Relaxed structures: Pa-3 SrN2O6(100) on Amm2 BaTiO3(100)

1 cell of SrN2O6(100) on 4 of BaTiO3(100), with [001] along [011]; the film is strained by +4.6% and +4.3% in the plane and +0.4% along its normal. The learned potential PET-MAD placed the film on the substrate, for up to three pairs of terminations. DFT then relaxed up to 6 Å on each side of the interface, with the rest of the substrate held and the rest of the film rigid, and the same atoms of each slab alone.

The interface (20 Ba, 20 N, 120 O, 10 Sr and 20 Ti atoms), relaxed in r2SCAN+rVV10:
190
Lattice="8.0268 0 0 0.0211 8.0268 0 0 0 51.2" pbc="T T F"
O 2.067 2.065 6.799
O 6.081 2.065 6.799
Ba 0.015 4.011 6.846
Ba 4.028 4.011 6.846
O 2.078 6.078 6.799
O 6.091 6.078 6.799
Ba 0.026 8.024 6.846
Ba 4.039 8.024 6.846
O 2.048 0.068 8.705
O 6.061 0.068 8.705
O 0.071 2.046 8.705
Ti 1.984 1.973 8.691
O 4.084 2.046 8.705
Ti 5.997 1.973 8.691
O 2.058 4.082 8.705
O 6.072 4.082 8.705
Ti 1.995 5.986 8.691
Ti 6.008 5.986 8.691
O 0.081 6.06 8.705
O 4.095 6.06 8.705
Ba 0.006 0.003 10.742
Ba 4.019 0.003 10.742
O 2.067 2.062 10.734
O 6.08 2.062 10.734
Ba 0.017 4.017 10.742
Ba 4.03 4.017 10.742
O 2.077 6.075 10.734
O 6.09 6.075 10.734
O 2.055 0.081 12.704
O 6.069 0.081 12.704
Ti 1.97 1.965 12.704
Ti 5.984 1.965 12.704
O 0.087 2.055 12.704
O 4.1 2.055 12.704
O 2.066 4.095 12.704
O 6.08 4.095 12.704
Ti 1.981 5.979 12.704
Ti 5.994 5.979 12.704
O 0.097 6.069 12.704
O 4.111 6.069 12.704
Ba 0.005 0.005 14.69
Ba 4.019 0.005 14.69
O 2.067 2.062 14.69
O 6.08 2.062 14.69
Ba 0.016 4.019 14.69
Ba 4.029 4.019 14.69
O 2.078 6.075 14.69
O 6.091 6.075 14.69
O 2.055 0.081 16.675
O 6.069 0.081 16.675
Ti 1.97 1.965 16.675
Ti 5.984 1.965 16.675
O 0.087 2.055 16.675
O 4.1 2.055 16.675
O 2.066 4.095 16.675
O 6.08 4.095 16.675
Ti 1.981 5.979 16.675
Ti 5.994 5.979 16.675
O 0.097 6.069 16.675
O 4.111 6.069 16.675
Ba 0.005 0.005 18.661
Ba 4.019 0.005 18.661
O 2.067 2.062 18.661
O 6.08 2.062 18.661
Ba 0.016 4.019 18.661
Ba 4.029 4.019 18.661
O 2.078 6.075 18.661
O 6.091 6.075 18.661
O 6.068 0.092 20.619
Ti 5.963 1.946 20.618
Ti 1.952 1.955 20.629
O 0.091 2.056 20.641
O 4.112 2.059 20.635
O 2.065 4.109 20.617
Ti 1.966 5.967 20.636
Ti 5.985 5.97 20.646
O 0.116 6.078 20.64
O 4.127 6.074 20.644
O 2.06 0.098 20.672
O 6.084 4.104 20.671
O 6.059 1.986 22.642
O 2.071 2.145 22.611
O 2.101 6.021 22.644
O 6.126 6.124 22.63
Ba 7.999 0.02 22.712
Ba 0.033 4.019 22.673
Ba 3.999 4.042 22.68
Ba 4.057 8.019 22.694
O 2.048 0.128 24.44
Ti 1.943 1.926 24.486
Ti 5.899 2.031 24.508
O 6.077 4.057 24.471
O 0.162 2.128 24.557
O 4.083 2.094 24.562
Ti 5.999 5.864 24.553
Ti 1.943 6.024 24.557
O 0.148 6.084 24.57
O 4.241 6.111 24.59
O 6.163 0.26 24.927
O 2.16 4.202 24.872
O 6.416 5.718 26.601
O 2.371 6.553 26.566
O 3.759 0.173 26.863
O 7.863 4.101 26.892
N 3.486 7.022 27.012
O 5.169 2.51 27.149
N 7.538 5.266 27.055
O 1.233 1.779 27.185
Sr 2.615 4.116 27.446
Sr 6.562 0.123 27.454
O 4.207 6.222 27.628
O 0.207 6.075 27.677
N 1.569 1.339 28.309
N 5.572 2.95 28.255
O 0.932 0.399 28.828
O 6.548 2.416 28.832
O 4.979 3.903 28.799
O 2.54 1.846 28.925
O 2.387 5.772 29.576
O 6.426 6.473 29.569
O 0.831 4.276 29.742
O 4.872 7.978 29.705
N 1.323 5.372 30.105
N 5.36 6.884 30.086
Sr 6.55 4.1 31.049
O 0.759 6.063 30.974
O 4.787 6.203 30.955
Sr 2.538 0.081 31.052
O 0.033 1.965 31.161
O 4.384 2.44 31.182
N 7.8 1.293 32.188
N 3.826 2.808 32.243
O 0.563 0.449 32.644
O 6.701 1.463 32.766
O 2.93 2.108 32.788
O 4.153 3.9 32.793
O 6.692 5.467 33.191
O 2.934 6.126 33.16
O 4.174 7.909 33.159
O 0.582 4.469 33.324
N 3.833 6.823 33.703
N 7.795 5.306 33.761
O 0.038 5.98 34.778
O 4.391 6.464 34.767
Sr 6.544 0.096 34.909
Sr 2.551 4.104 34.904
O 5.037 2.238 35.037
O 0.687 1.738 35.053
N 1.26 1.389 36.111
N 5.314 2.905 36.059
O 4.512 3.749 36.508
O 2.158 2.094 36.643
O 6.417 2.729 36.624
O 0.928 0.308 36.665
O 0.923 4.303 36.985
O 2.144 6.091 37.028
O 6.416 6.742 37.047
O 4.526 7.762 37.169
N 1.245 5.386 37.567
N 5.319 6.918 37.623
O 0.697 5.754 38.629
O 5.058 6.248 38.651
Sr 2.538 0.081 38.769
Sr 6.55 4.1 38.767
O 0.033 1.965 38.879
O 4.384 2.44 38.899
N 7.627 1.333 39.859
N 3.774 2.919 39.866
O 2.69 2.409 40.248
O 0.172 0.291 40.251
O 6.609 1.754 40.468
O 4.235 3.922 40.453
O 2.651 6.379 40.846
O 4.301 7.779 40.88
O 0.217 4.309 40.96
O 6.696 5.822 40.974
N 3.678 6.826 41.415
N 7.713 5.31 41.496
Sr 6.486 0.115 42.445
Sr 2.409 3.912 42.428
O 0.166 5.793 42.544
O 4.083 6.329 42.48
O 0.522 1.959 42.586
O 4.316 1.943 42.658
N 4.905 2.54 43.616
N 0.895 1.562 43.738
O 4.488 3.647 43.989
O 5.888 1.993 44.14
O 0.417 0.514 44.191
O 1.715 2.25 44.364

The strained slab of Pa-3 SrN2O6(100) alone (20 N, 60 O and 10 Sr atoms), relaxed in r2SCAN+rVV10:
90
Lattice="8.0268 0 0 0.0211 8.0268 0 0 0 32" pbc="T T F"
O 3.137 6.041 6.665
O 7.08 6.172 6.752
O 4.537 7.703 6.815
O 0.486 4.543 6.92
N 0.023 5.627 7.306
N 4.049 6.649 7.25
O 0.551 6.2 8.317
O 4.493 6.177 8.35
O 4.791 2.333 8.406
Sr 6.508 0.016 8.508
O 0.871 1.966 8.461
Sr 2.527 4.268 8.525
N 5.308 2.871 9.407
N 1.316 1.43 9.496
O 6.348 2.386 9.918
O 4.8 3.896 9.918
O 0.748 0.421 9.982
O 2.338 1.899 10.066
O 6.373 6.404 10.538
O 0.725 4.392 10.633
O 2.321 5.861 10.594
O 4.807 7.905 10.627
N 1.239 5.445 11.085
N 5.309 6.837 11.055
O 0.693 6.075 12.007
O 4.767 6.206 11.977
Sr 2.494 0.095 12.081
Sr 6.506 4.114 12.078
O 8.015 1.978 12.191
O 4.339 2.453 12.211
N 7.755 1.306 13.218
N 3.782 2.822 13.272
O 0.519 0.462 13.673
O 6.657 1.476 13.795
O 2.886 2.122 13.817
O 4.108 3.913 13.822
O 6.648 5.481 14.22
O 2.889 6.139 14.19
O 4.13 7.923 14.188
O 0.538 4.482 14.353
N 3.789 6.836 14.732
N 7.75 5.32 14.79
O 8.021 5.994 15.807
O 4.347 6.477 15.796
Sr 6.5 0.11 15.938
Sr 2.506 4.118 15.933
O 0.643 1.752 16.082
O 4.993 2.252 16.066
N 1.216 1.402 17.14
N 5.269 2.918 17.088
O 4.468 3.762 17.537
O 0.884 0.322 17.694
O 2.113 2.107 17.672
O 6.373 2.743 17.654
O 0.878 4.316 18.014
O 2.099 6.104 18.058
O 6.372 6.755 18.076
O 4.482 7.776 18.198
N 1.201 5.4 18.596
N 5.275 6.931 18.652
O 0.653 5.767 19.658
O 5.014 6.261 19.68
Sr 2.494 0.095 19.799
Sr 6.506 4.114 19.796
O 8.015 1.978 19.908
O 4.339 2.453 19.929
N 7.583 1.346 20.889
N 3.729 2.933 20.895
O 0.128 0.305 21.28
O 2.646 2.422 21.278
O 6.565 1.767 21.497
O 4.19 3.936 21.483
O 2.606 6.392 21.876
O 4.256 7.793 21.91
O 0.172 4.322 21.989
O 6.652 5.835 22.003
N 3.634 6.84 22.444
N 7.669 5.323 22.526
Sr 6.442 0.128 23.474
Sr 2.365 3.925 23.458
O 4.038 6.343 23.509
O 0.477 1.973 23.615
O 0.122 5.806 23.573
O 4.272 1.957 23.687
N 4.86 2.553 24.645
N 0.85 1.575 24.767
O 4.444 3.66 25.018
O 0.372 0.528 25.221
O 5.844 2.007 25.169
O 1.671 2.263 25.393
